Relaxed structures from a DFT study of the reaction GaCH3(g) + H* → GaH(CH3)* (insertion in a surface bond) at a surface Ge atom next to Si on H-covered Si(001)-2×1

They can include metastable forms, forms that only their symmetry keeps from distorting, and reference structures, such as a clean host or a free molecule. Many lattices were held, and may come from another functional. Learned potentials proposed many of the starting structures, and made any amorphous part.

A slab (1 C, 1 Ga, 1 Ge, 51 H and 111 Si atoms), relaxed in r2SCAN+rVV10 with the first 64 atoms held:
165
Lattice="15.3748 0 0 0 15.3748 0 0 0 27.5" pbc="T T F"
H 1.922 0.789 6
H 5.766 0.789 6
H 9.609 0.789 6
H 13.453 0.789 6
H 1.922 3.055 6
H 5.766 3.055 6
H 9.609 3.055 6
H 13.453 3.055 6
H 1.922 4.633 6
H 5.766 4.633 6
H 9.609 4.633 6
H 13.453 4.633 6
H 1.922 6.899 6
H 5.766 6.899 6
H 9.609 6.899 6
H 13.453 6.899 6
H 1.922 8.476 6
H 5.766 8.476 6
H 9.609 8.476 6
H 13.453 8.476 6
H 1.922 10.742 6
H 5.766 10.742 6
H 9.609 10.742 6
H 13.453 10.742 6
H 1.922 12.32 6
H 5.766 12.32 6
H 9.609 12.32 6
H 13.453 12.32 6
H 1.922 14.586 6
H 5.766 14.586 6
H 9.609 14.586 6
H 13.453 14.586 6
Si 1.922 1.922 6.968
Si 5.766 1.922 6.968
Si 9.609 1.922 6.968
Si 13.453 1.922 6.968
Si 1.922 5.766 6.968
Si 5.766 5.766 6.968
Si 9.609 5.766 6.968
Si 13.453 5.766 6.968
Si 1.922 9.609 6.968
Si 5.766 9.609 6.968
Si 9.609 9.609 6.968
Si 13.453 9.609 6.968
Si 1.922 13.453 6.968
Si 5.766 13.453 6.968
Si 9.609 13.453 6.968
Si 13.453 13.453 6.968
Si 0 1.922 8.327
Si 3.844 1.922 8.327
Si 7.687 1.922 8.327
Si 11.531 1.922 8.327
Si 0 5.766 8.327
Si 3.844 5.766 8.327
Si 7.687 5.766 8.327
Si 11.531 5.766 8.327
Si 0 9.609 8.327
Si 3.844 9.609 8.327
Si 7.687 9.609 8.327
Si 11.531 9.609 8.327
Si 0 13.453 8.327
Si 3.844 13.453 8.327
Si 7.687 13.453 8.327
Si 11.531 13.453 8.327
Si 3.876 0 9.682
Si 7.654 0.001 9.681
Si 11.565 0 9.681
Si 15.343 0 9.682
Si 3.874 3.842 9.68
Si 7.653 3.843 9.679
Si 11.567 3.842 9.678
Si 15.343 3.843 9.681
Si 3.878 7.688 9.685
Si 7.657 7.689 9.686
Si 11.56 7.689 9.688
Si 15.34 7.688 9.684
Si 3.877 11.531 9.682
Si 7.657 11.53 9.685
Si 11.565 11.53 9.682
Si 15.342 11.531 9.683
Si 9.609 0 10.95
Si 9.612 3.84 10.944
Si 1.922 0 10.954
Si 1.921 3.843 10.954
Si 1.921 7.688 10.955
Si 9.607 7.694 10.97
Si 1.922 11.531 10.955
Si 9.612 11.531 10.958
Si 5.765 -0.001 11.121
Si 13.454 0 11.121
Si 5.762 3.838 11.116
Si 13.455 3.841 11.119
Si 5.769 7.689 11.127
Si 13.45 7.69 11.127
Si 5.766 11.532 11.123
Si 13.454 11.532 11.123
Si 1.922 1.921 12.268
Si 9.61 1.922 12.263
Si 1.92 5.765 12.268
Si 9.607 5.756 12.261
Si 1.922 9.61 12.269
Si 9.612 9.619 12.293
Si 1.922 13.453 12.269
Si 9.61 13.456 12.263
Si 5.765 1.92 12.522
Si 13.453 1.922 12.522
Si 5.755 5.758 12.514
Si 13.455 5.761 12.518
Si 5.766 9.614 12.53
Si 13.451 9.613 12.529
Si 5.767 13.454 12.523
Si 13.452 13.455 12.521
Si 7.786 5.712 13.74
Si 11.422 5.745 13.75
Si 0.109 1.921 13.761
Si 3.734 1.921 13.761
Si 7.798 1.91 13.756
Si 11.42 1.918 13.758
Si 0.109 5.764 13.762
Si 3.731 5.763 13.761
Si 0.11 9.611 13.763
Si 3.733 9.61 13.764
Si 11.429 9.635 13.79
Si 7.793 9.653 13.78
Si 11.42 13.45 13.754
Si 0.109 13.453 13.76
Si 3.735 13.453 13.761
Si 7.8 13.451 13.756
Si 0.718 -0.001 14.979
Si 3.125 -0.001 14.979
Si 0.718 3.842 14.98
Si 3.126 3.842 14.98
Si 8.405 3.82 14.983
Si 10.811 3.835 14.981
Si 0.717 7.687 14.979
Si 3.125 7.686 14.979
Ge 8.39 7.672 14.983
Si 10.847 7.684 14.965
Si 0.718 11.533 14.98
Si 3.125 11.533 14.981
Si 8.412 11.556 15.019
Si 10.813 11.551 15.018
Si 8.407 15.368 14.973
Si 10.814 15.37 14.973
H 0.184 -0.001 16.373
H 3.659 0 16.373
H 0.184 3.843 16.374
H 3.662 3.845 16.373
H 7.864 3.834 16.374
H 11.349 3.842 16.373
H 7.84 7.618 16.434
H 11.412 7.595 16.357
H 0.18 7.685 16.372
H 3.657 7.684 16.374
H 0.183 11.533 16.374
H 3.659 11.533 16.374
H 7.836 11.6 16.392
H 11.391 11.614 16.389
H 7.871 15.372 16.366
H 11.349 15.372 16.366
Ga 9.711 8.91 17.431
H 9.66 6.389 18.298
C 9.707 7.379 18.761
H 10.615 7.429 19.371
H 8.846 7.488 19.428

A slab (1 C, 1 Ga, 1 Ge, 51 H and 111 Si atoms), relaxed in r2SCAN+rVV10 with the first 64 atoms held:
165
Lattice="15.3748 0 0 0 15.3748 0 0 0 27.5" pbc="T T F"
H 1.922 0.789 6
H 5.766 0.789 6
H 9.609 0.789 6
H 13.453 0.789 6
H 1.922 3.055 6
H 5.766 3.055 6
H 9.609 3.055 6
H 13.453 3.055 6
H 1.922 4.633 6
H 5.766 4.633 6
H 9.609 4.633 6
H 13.453 4.633 6
H 1.922 6.899 6
H 5.766 6.899 6
H 9.609 6.899 6
H 13.453 6.899 6
H 1.922 8.476 6
H 5.766 8.476 6
H 9.609 8.476 6
H 13.453 8.476 6
H 1.922 10.742 6
H 5.766 10.742 6
H 9.609 10.742 6
H 13.453 10.742 6
H 1.922 12.32 6
H 5.766 12.32 6
H 9.609 12.32 6
H 13.453 12.32 6
H 1.922 14.586 6
H 5.766 14.586 6
H 9.609 14.586 6
H 13.453 14.586 6
Si 1.922 1.922 6.968
Si 5.766 1.922 6.968
Si 9.609 1.922 6.968
Si 13.453 1.922 6.968
Si 1.922 5.766 6.968
Si 5.766 5.766 6.968
Si 9.609 5.766 6.968
Si 13.453 5.766 6.968
Si 1.922 9.609 6.968
Si 5.766 9.609 6.968
Si 9.609 9.609 6.968
Si 13.453 9.609 6.968
Si 1.922 13.453 6.968
Si 5.766 13.453 6.968
Si 9.609 13.453 6.968
Si 13.453 13.453 6.968
Si 0 1.922 8.327
Si 3.844 1.922 8.327
Si 7.687 1.922 8.327
Si 11.531 1.922 8.327
Si 0 5.766 8.327
Si 3.844 5.766 8.327
Si 7.687 5.766 8.327
Si 11.531 5.766 8.327
Si 0 9.609 8.327
Si 3.844 9.609 8.327
Si 7.687 9.609 8.327
Si 11.531 9.609 8.327
Si 0 13.453 8.327
Si 3.844 13.453 8.327
Si 7.687 13.453 8.327
Si 11.531 13.453 8.327
Si 3.876 0 9.682
Si 7.654 0 9.682
Si 11.564 0 9.681
Si 15.342 0 9.682
Si 3.876 3.843 9.682
Si 7.654 3.843 9.681
Si 11.565 3.842 9.679
Si 15.342 3.843 9.682
Si 3.878 7.687 9.685
Si 7.655 7.687 9.687
Si 11.557 7.687 9.687
Si 15.339 7.687 9.684
Si 3.877 11.531 9.682
Si 7.655 11.531 9.681
Si 11.567 11.533 9.678
Si 15.344 11.532 9.681
Si 9.61 3.842 10.947
Si 9.613 11.532 10.946
Si 1.922 0 10.955
Si 1.922 3.844 10.955
Si 1.921 7.687 10.955
Si 9.605 7.686 10.969
Si 1.923 11.531 10.955
Si 9.61 15.373 10.953
Si 5.765 -0.001 11.121
Si 13.452 -0.001 11.122
Si 5.765 3.843 11.123
Si 13.452 3.843 11.121
Si 5.767 7.687 11.129
Si 13.448 7.687 11.126
Si 5.766 11.531 11.123
Si 13.455 11.533 11.119
Si 1.921 1.922 12.268
Si 9.608 1.922 12.262
Si 1.921 5.765 12.269
Si 9.602 5.754 12.274
Si 1.921 9.609 12.269
Si 9.602 9.619 12.271
Si 1.922 13.453 12.269
Si 9.61 13.451 12.264
Si 5.764 1.92 12.522
Si 13.453 1.921 12.522
Si 5.767 5.762 12.529
Si 13.449 5.762 12.524
Si 5.767 9.612 12.528
Si 13.451 9.615 12.522
Si 5.766 13.453 12.522
Si 13.452 13.452 12.523
Si 0.109 1.921 13.761
Si 3.733 1.921 13.762
Si 7.797 1.913 13.757
Si 11.419 1.917 13.756
Si 7.798 5.738 13.77
Si 11.416 5.746 13.763
Si 0.107 5.764 13.76
Si 3.733 5.765 13.762
Si 0.107 9.61 13.76
Si 3.733 9.609 13.763
Si 7.799 9.63 13.766
Si 11.418 9.63 13.758
Si 11.42 13.449 13.761
Si 0.109 13.452 13.761
Si 3.734 13.452 13.762
Si 7.799 13.454 13.755
Si 10.804 7.691 14.926
Si 0.717 -0.001 14.979
Si 3.125 -0.001 14.979
Si 0.717 3.843 14.979
Si 3.124 3.843 14.979
Si 8.4 3.822 14.989
Si 10.807 3.829 14.986
Si 0.713 7.687 14.977
Si 3.12 7.687 14.979
Si 0.717 11.531 14.979
Si 3.124 11.531 14.98
Si 8.397 11.546 14.99
Si 10.803 11.538 14.992
Si 8.405 15.37 14.974
Si 10.812 15.372 14.976
Ge 8.312 7.683 15.065
H 11.334 7.699 16.338
H 0.184 -0.001 16.373
H 3.658 0 16.374
H 11.347 0.001 16.37
H 0.183 3.843 16.373
H 3.656 3.842 16.374
H 7.867 3.815 16.384
H 11.351 3.822 16.377
H 0.174 7.686 16.369
H 3.645 7.687 16.376
H 0.183 11.53 16.373
H 3.658 11.532 16.374
H 11.345 11.538 16.383
H 7.857 11.566 16.381
H 7.869 15.371 16.367
Ga 8.885 7.801 17.393
H 9.667 5.401 17.835
H 9.13 9.255 17.894
C 9.236 6.193 18.45
H 8.299 5.817 18.87
H 9.917 6.42 19.273

A slab (1 C, 1 Ga, 1 Ge, 51 H and 111 Si atoms), relaxed in r2SCAN+rVV10 with the first 64 atoms held:
165
Lattice="15.3748 0 0 0 15.3748 0 0 0 27.5" pbc="T T F"
H 1.922 0.789 6
H 5.766 0.789 6
H 9.609 0.789 6
H 13.453 0.789 6
H 1.922 3.055 6
H 5.766 3.055 6
H 9.609 3.055 6
H 13.453 3.055 6
H 1.922 4.633 6
H 5.766 4.633 6
H 9.609 4.633 6
H 13.453 4.633 6
H 1.922 6.899 6
H 5.766 6.899 6
H 9.609 6.899 6
H 13.453 6.899 6
H 1.922 8.476 6
H 5.766 8.476 6
H 9.609 8.476 6
H 13.453 8.476 6
H 1.922 10.742 6
H 5.766 10.742 6
H 9.609 10.742 6
H 13.453 10.742 6
H 1.922 12.32 6
H 5.766 12.32 6
H 9.609 12.32 6
H 13.453 12.32 6
H 1.922 14.586 6
H 5.766 14.586 6
H 9.609 14.586 6
H 13.453 14.586 6
Si 1.922 1.922 6.968
Si 5.766 1.922 6.968
Si 9.609 1.922 6.968
Si 13.453 1.922 6.968
Si 1.922 5.766 6.968
Si 5.766 5.766 6.968
Si 9.609 5.766 6.968
Si 13.453 5.766 6.968
Si 1.922 9.609 6.968
Si 5.766 9.609 6.968
Si 9.609 9.609 6.968
Si 13.453 9.609 6.968
Si 1.922 13.453 6.968
Si 5.766 13.453 6.968
Si 9.609 13.453 6.968
Si 13.453 13.453 6.968
Si 0 1.922 8.327
Si 3.844 1.922 8.327
Si 7.687 1.922 8.327
Si 11.531 1.922 8.327
Si 0 5.766 8.327
Si 3.844 5.766 8.327
Si 7.687 5.766 8.327
Si 11.531 5.766 8.327
Si 0 9.609 8.327
Si 3.844 9.609 8.327
Si 7.687 9.609 8.327
Si 11.531 9.609 8.327
Si 0 13.453 8.327
Si 3.844 13.453 8.327
Si 7.687 13.453 8.327
Si 11.531 13.453 8.327
Si 3.879 -0.001 9.685
Si 7.653 -0.001 9.686
Si 11.562 0.002 9.679
Si 15.347 0.001 9.679
Si 3.877 3.843 9.681
Si 7.655 3.844 9.683
Si 11.564 3.844 9.681
Si 15.343 3.844 9.681
Si 3.875 7.687 9.682
Si 7.656 7.687 9.681
Si 11.558 7.687 9.683
Si 15.343 7.687 9.681
Si 3.875 11.532 9.684
Si 7.657 11.531 9.686
Si 11.561 11.531 9.683
Si 15.346 11.531 9.684
Si 9.609 -0.001 10.955
Si 1.922 3.843 10.953
Si 9.61 3.845 10.956
Si 1.922 7.69 10.957
Si 9.605 7.691 10.961
Si 1.924 11.528 10.962
Si 9.61 11.527 10.963
Si 1.925 15.371 10.957
Si 13.454 0.011 11.108
Si 5.765 3.841 11.122
Si 13.453 3.846 11.12
Si 5.766 7.69 11.117
Si 13.451 7.685 11.114
Si 5.765 11.532 11.123
Si 13.454 11.535 11.117
Si 5.765 15.365 11.133
Si 1.922 1.921 12.267
Si 9.61 1.922 12.268
Si 1.92 5.766 12.265
Si 9.608 5.767 12.271
Si 1.921 9.606 12.281
Si 9.607 9.608 12.286
Si 1.922 13.451 12.277
Si 9.613 13.454 12.272
Si 5.765 1.919 12.525
Si 13.454 1.925 12.519
Si 5.763 5.767 12.518
Si 13.452 5.767 12.52
Si 5.762 9.612 12.52
Si 13.452 9.605 12.508
Si 5.765 13.441 12.543
Si 13.455 13.471 12.5
Si 0.094 13.467 13.748
Si 11.44 13.469 13.746
Si 0.109 1.926 13.759
Si 3.732 1.922 13.762
Si 7.798 1.918 13.761
Si 11.423 1.928 13.759
Si 7.791 5.749 13.756
Si 0.108 5.769 13.759
Si 3.732 5.769 13.757
Si 11.423 5.769 13.763
Si 0.096 9.613 13.753
Si 3.747 9.625 13.788
Si 11.436 9.615 13.755
Si 7.775 9.652 13.787
Si 3.731 13.448 13.78
Si 7.803 13.458 13.771
Si 0.71 0.004 14.978
Si 3.118 0.002 14.985
Si 8.416 0.004 14.983
Si 10.823 0.005 14.977
Si 0.717 3.848 14.977
Si 3.124 3.847 14.978
Si 8.404 3.837 14.98
Si 10.812 3.847 14.98
Si 0.708 7.695 14.975
Si 3.116 7.688 14.98
Ge 8.405 7.69 15.021
Si 10.854 7.698 14.986
Si 0.657 11.545 14.968
Si 3.073 11.535 14.983
Si 10.878 11.55 14.97
Si 8.463 11.555 14.978
Ga 5.783 10.601 15.902
H 0.173 0.001 16.371
H 3.648 0.006 16.38
H 7.883 0.003 16.378
H 11.361 0.003 16.369
H 0.183 3.847 16.371
H 3.659 3.85 16.372
H 7.868 3.84 16.373
H 11.346 3.843 16.374
H 0.18 7.689 16.371
H 3.632 7.664 16.38
H 11.392 7.693 16.378
H 0.11 11.541 16.357
H 3.499 11.515 16.425
H 8.026 11.539 16.416
H 11.42 11.547 16.361
H 7.865 7.666 16.462
H 5.505 8.667 17.608
C 5.829 9.708 17.703
H 6.841 9.719 18.115
H 5.159 10.213 18.406

A slab (1 C, 1 Ga, 1 Ge, 51 H and 111 Si atoms), relaxed in r2SCAN+rVV10 with the first 64 atoms held:
165
Lattice="15.3748 0 0 0 15.3748 0 0 0 27.5" pbc="T T F"
H 1.922 0.789 6
H 5.766 0.789 6
H 9.609 0.789 6
H 13.453 0.789 6
H 1.922 3.055 6
H 5.766 3.055 6
H 9.609 3.055 6
H 13.453 3.055 6
H 1.922 4.633 6
H 5.766 4.633 6
H 9.609 4.633 6
H 13.453 4.633 6
H 1.922 6.899 6
H 5.766 6.899 6
H 9.609 6.899 6
H 13.453 6.899 6
H 1.922 8.476 6
H 5.766 8.476 6
H 9.609 8.476 6
H 13.453 8.476 6
H 1.922 10.742 6
H 5.766 10.742 6
H 9.609 10.742 6
H 13.453 10.742 6
H 1.922 12.32 6
H 5.766 12.32 6
H 9.609 12.32 6
H 13.453 12.32 6
H 1.922 14.586 6
H 5.766 14.586 6
H 9.609 14.586 6
H 13.453 14.586 6
Si 1.922 1.922 6.968
Si 5.766 1.922 6.968
Si 9.609 1.922 6.968
Si 13.453 1.922 6.968
Si 1.922 5.766 6.968
Si 5.766 5.766 6.968
Si 9.609 5.766 6.968
Si 13.453 5.766 6.968
Si 1.922 9.609 6.968
Si 5.766 9.609 6.968
Si 9.609 9.609 6.968
Si 13.453 9.609 6.968
Si 1.922 13.453 6.968
Si 5.766 13.453 6.968
Si 9.609 13.453 6.968
Si 13.453 13.453 6.968
Si 0 1.922 8.327
Si 3.844 1.922 8.327
Si 7.687 1.922 8.327
Si 11.531 1.922 8.327
Si 0 5.766 8.327
Si 3.844 5.766 8.327
Si 7.687 5.766 8.327
Si 11.531 5.766 8.327
Si 0 9.609 8.327
Si 3.844 9.609 8.327
Si 7.687 9.609 8.327
Si 11.531 9.609 8.327
Si 0 13.453 8.327
Si 3.844 13.453 8.327
Si 7.687 13.453 8.327
Si 11.531 13.453 8.327
Si 3.877 -0.001 9.683
Si 7.654 0 9.683
Si 11.564 0 9.682
Si 15.343 0 9.682
Si 3.876 3.844 9.682
Si 7.656 3.844 9.683
Si 11.564 3.843 9.681
Si 15.343 3.844 9.682
Si 3.871 7.685 9.68
Si 7.66 7.685 9.679
Si 11.557 7.689 9.689
Si 15.345 7.689 9.686
Si 3.871 11.533 9.678
Si 7.662 11.533 9.68
Si 11.559 11.529 9.686
Si 15.347 11.529 9.686
Si 1.922 -0.001 10.955
Si 1.922 3.845 10.955
Si 9.611 3.844 10.956
Si 1.925 7.699 10.964
Si 9.603 7.699 10.969
Si 1.926 11.52 10.965
Si 9.607 11.518 10.968
Si 9.61 15.373 10.955
Si 13.453 0.001 11.12
Si 5.765 3.843 11.122
Si 13.454 3.842 11.12
Si 5.767 7.686 11.103
Si 13.452 7.689 11.123
Si 5.765 11.533 11.1
Si 13.454 11.531 11.12
Si 5.765 15.373 11.123
Si 1.922 1.922 12.268
Si 9.61 1.921 12.268
Si 1.92 5.769 12.267
Si 9.61 5.768 12.27
Si 1.955 9.609 12.3
Si 9.569 9.609 12.308
Si 1.921 13.449 12.268
Si 9.61 13.449 12.267
Si 5.765 1.921 12.523
Si 13.453 1.922 12.523
Si 5.764 5.77 12.516
Si 13.453 5.764 12.52
Si 5.763 9.611 12.481
Si 13.452 9.611 12.523
Si 5.766 13.445 12.518
Si 13.453 13.454 12.519
Si 0.11 1.922 13.762
Si 3.734 1.922 13.761
Si 7.796 1.914 13.76
Si 11.422 1.921 13.761
Si 7.793 5.737 13.753
Si 0.109 5.765 13.761
Si 3.734 5.763 13.757
Si 11.425 5.761 13.763
Si 0.114 9.611 13.756
Si 3.808 9.613 13.827
Si 7.716 9.631 13.829
Si 11.417 9.613 13.757
Si 0.107 13.455 13.759
Si 3.735 13.456 13.759
Si 7.796 13.458 13.759
Si 11.423 13.455 13.759
Si 0.718 0 14.979
Si 3.125 0.001 14.979
Si 10.813 -0.001 14.979
Si 0.719 3.844 14.98
Si 3.126 3.844 14.98
Si 8.404 3.83 14.981
Si 10.811 3.84 14.982
Si 0.705 7.689 14.98
Si 3.113 7.676 14.982
Ge 8.418 7.668 15.022
Si 10.865 7.688 14.988
Si 0.702 11.534 14.981
Si 3.109 11.546 14.986
Si 10.825 11.535 14.984
Si 8.418 11.553 14.991
Si 8.406 15.373 14.979
Ga 5.723 9.61 16.02
H 11.346 -0.001 16.374
H 0.186 3.845 16.374
H 7.865 3.838 16.374
H 11.344 3.84 16.376
H 3.663 3.85 16.373
H 3.636 7.642 16.388
H 0.184 7.686 16.379
H 11.398 7.686 16.382
H 0.176 11.534 16.378
H 11.355 11.537 16.38
H 3.633 11.579 16.391
H 7.896 11.586 16.396
H 0.186 15.373 16.374
H 3.661 15.373 16.373
H 7.869 15.371 16.372
H 7.872 7.634 16.47
C 5.676 9.48 18.017
H 5.745 8.431 18.32
H 4.745 9.899 18.41
H 6.519 10.025 18.452

A slab (1 C, 1 Ga, 1 Ge, 51 H and 111 Si atoms), relaxed in r2SCAN+rVV10 with the first 64 atoms held:
165
Lattice="15.3748 0 0 0 15.3748 0 0 0 27.5" pbc="T T F"
H 1.922 0.789 6
H 5.766 0.789 6
H 9.609 0.789 6
H 13.453 0.789 6
H 1.922 3.055 6
H 5.766 3.055 6
H 9.609 3.055 6
H 13.453 3.055 6
H 1.922 4.633 6
H 5.766 4.633 6
H 9.609 4.633 6
H 13.453 4.633 6
H 1.922 6.899 6
H 5.766 6.899 6
H 9.609 6.899 6
H 13.453 6.899 6
H 1.922 8.476 6
H 5.766 8.476 6
H 9.609 8.476 6
H 13.453 8.476 6
H 1.922 10.742 6
H 5.766 10.742 6
H 9.609 10.742 6
H 13.453 10.742 6
H 1.922 12.32 6
H 5.766 12.32 6
H 9.609 12.32 6
H 13.453 12.32 6
H 1.922 14.586 6
H 5.766 14.586 6
H 9.609 14.586 6
H 13.453 14.586 6
Si 1.922 1.922 6.968
Si 5.766 1.922 6.968
Si 9.609 1.922 6.968
Si 13.453 1.922 6.968
Si 1.922 5.766 6.968
Si 5.766 5.766 6.968
Si 9.609 5.766 6.968
Si 13.453 5.766 6.968
Si 1.922 9.609 6.968
Si 5.766 9.609 6.968
Si 9.609 9.609 6.968
Si 13.453 9.609 6.968
Si 1.922 13.453 6.968
Si 5.766 13.453 6.968
Si 9.609 13.453 6.968
Si 13.453 13.453 6.968
Si 0 1.922 8.327
Si 3.844 1.922 8.327
Si 7.687 1.922 8.327
Si 11.531 1.922 8.327
Si 0 5.766 8.327
Si 3.844 5.766 8.327
Si 7.687 5.766 8.327
Si 11.531 5.766 8.327
Si 0 9.609 8.327
Si 3.844 9.609 8.327
Si 7.687 9.609 8.327
Si 11.531 9.609 8.327
Si 0 13.453 8.327
Si 3.844 13.453 8.327
Si 7.687 13.453 8.327
Si 11.531 13.453 8.327
Si 3.876 0.001 9.681
Si 7.654 0.001 9.681
Si 11.565 0 9.681
Si 15.342 0.001 9.681
Si 3.873 3.842 9.679
Si 7.653 3.843 9.68
Si 11.566 3.843 9.679
Si 15.343 3.843 9.68
Si 3.878 7.688 9.685
Si 7.658 7.689 9.687
Si 11.559 7.689 9.688
Si 15.34 7.688 9.685
Si 3.877 11.531 9.682
Si 7.657 11.529 9.685
Si 11.563 11.53 9.684
Si 15.342 11.53 9.683
Si 9.609 -0.001 10.949
Si 9.61 3.841 10.946
Si 1.922 0 10.953
Si 1.921 3.843 10.954
Si 1.921 7.688 10.955
Si 9.607 7.695 10.973
Si 1.922 11.531 10.954
Si 9.612 11.532 10.961
Si 5.764 -0.001 11.12
Si 13.455 0.001 11.119
Si 5.761 3.837 11.115
Si 13.455 3.841 11.118
Si 5.769 7.689 11.128
Si 13.449 7.69 11.127
Si 5.766 11.533 11.123
Si 13.453 11.533 11.124
Si 1.921 1.921 12.267
Si 9.609 1.921 12.264
Si 1.919 5.765 12.267
Si 9.607 5.757 12.264
Si 1.921 9.61 12.269
Si 9.612 9.62 12.298
Si 1.922 13.453 12.267
Si 9.61 13.457 12.267
Si 5.765 1.92 12.521
Si 13.453 1.921 12.522
Si 5.754 5.756 12.512
Si 13.455 5.761 12.517
Si 5.768 9.614 12.531
Si 13.448 9.614 12.531
Si 5.767 13.455 12.521
Si 13.452 13.457 12.519
Si 7.783 5.708 13.739
Si 0.109 1.921 13.76
Si 3.733 1.921 13.76
Si 7.798 1.908 13.757
Si 11.42 1.918 13.758
Si 11.424 5.745 13.753
Si 0.108 5.764 13.762
Si 3.73 5.763 13.761
Si 0.109 9.611 13.763
Si 3.733 9.611 13.764
Si 11.429 9.635 13.799
Si 7.792 9.654 13.786
Si 0.108 13.454 13.757
Si 3.735 13.453 13.758
Si 7.797 13.451 13.758
Si 11.423 13.451 13.755
Si 0.718 -0.001 14.978
Si 3.125 -0.001 14.978
Si 0.717 3.842 14.979
Si 3.124 3.841 14.979
Si 8.405 3.819 14.981
Si 10.81 3.834 14.981
Si 0.716 7.687 14.979
Si 3.125 7.686 14.979
Ge 8.385 7.667 14.984
Si 10.841 7.682 14.971
Si 0.718 11.534 14.979
Si 3.125 11.534 14.98
Si 8.412 11.56 15.024
Si 10.811 11.555 15.024
Si 8.408 15.367 14.973
Si 10.814 15.371 14.972
H 0.184 -0.001 16.371
H 3.66 0 16.372
H 11.348 0 16.366
H 0.182 3.843 16.372
H 3.66 3.844 16.372
H 7.864 3.837 16.373
H 11.346 3.843 16.374
H 7.84 7.614 16.438
H 11.388 7.588 16.372
H 0.181 7.686 16.373
H 3.659 7.684 16.373
H 0.183 11.535 16.373
H 3.659 11.535 16.374
H 7.832 11.613 16.396
H 11.394 11.628 16.394
H 7.872 15.372 16.366
Ga 9.694 9.061 17.304
H 9.629 6.728 18.564
C 9.699 7.777 18.864
H 10.622 7.917 19.438
H 8.853 8.012 19.518
